Relaxed structures: AlZn2SbO6

In AlZn2SbO6, a fraction x of the Zn atoms was replaced by Mg. Every composition used one cell of 10 atoms with 2 of these sites, and the atoms and the lattice relaxed.

AlZn2SbO6 (R3), relaxed in HSE06 (VASP):
{"group": "R3", "cell": {"a": 5.102, "c": 13.429}, "sites": [["Al", "3a", 0, 0, 0.2143], ["O", "9b", 0.0473, 0.7066, 0.2869], ["O", "9b", 0.0531, 0.3524, 0.7894], ["Sb", "3a", 0, 0, 0.7133], ["Zn", "3a", 0, 0, 0.4932], ["Zn", "3a", 0, 0, 0.9923]]}

AlMgZnSbO6 (R3), relaxed in r2SCAN (GPAW):
{"group": "R3", "cell": {"a": 5.09, "c": 13.422}, "sites": [["Al", "3a", 0, 0, 0.7824], ["Mg", "3a", 0, 0, 0.9953], ["O", "9b", 0.0087, 0.6324, 0.0475], ["O", "9b", 0.022, 0.3867, 0.5471], ["Sb", "3a", 0, 0, 0.289], ["Zn", "3a", 0, 0, 0.5076]]}

AlMgZnSbO6 (R3), relaxed in HSE06 (VASP):
{"group": "R3", "cell": {"a": 5.09, "c": 13.433}, "sites": [["Al", "3a", 0, 0, 0.217], ["Mg", "3a", 0, 0, 0.0048], ["O", "9b", 0.0428, 0.7015, 0.2855], ["O", "9b", 0.0555, 0.3566, 0.7862], ["Sb", "3a", 0, 0, 0.7111], ["Zn", "3a", 0, 0, 0.4939]]}

AlMg2SbO6 (R3), relaxed in r2SCAN (GPAW):
{"group": "R3", "cell": {"a": 5.074, "c": 13.478}, "sites": [["Al", "3a", 0, 0, 0.7839], ["Mg", "3a", 0, 0, 0.4963], ["Mg", "3a", 0, 0, 0.9954], ["O", "9b", 0.0136, 0.6339, 0.0501], ["O", "9b", 0.0229, 0.3841, 0.5484], ["Sb", "3a", 0, 0, 0.2869]]}

AlMg2SbO6 (R3), relaxed in HSE06 (VASP):
{"group": "R3", "cell": {"a": 5.066, "c": 13.467}, "sites": [["Al", "3a", 0, 0, 0.2156], ["Mg", "3a", 0, 0, 0.0046], ["Mg", "3a", 0, 0, 0.504], ["O", "9b", 0.0458, 0.6996, 0.2831], ["O", "9b", 0.0508, 0.3575, 0.7852], ["Sb", "3a", 0, 0, 0.7131]]}
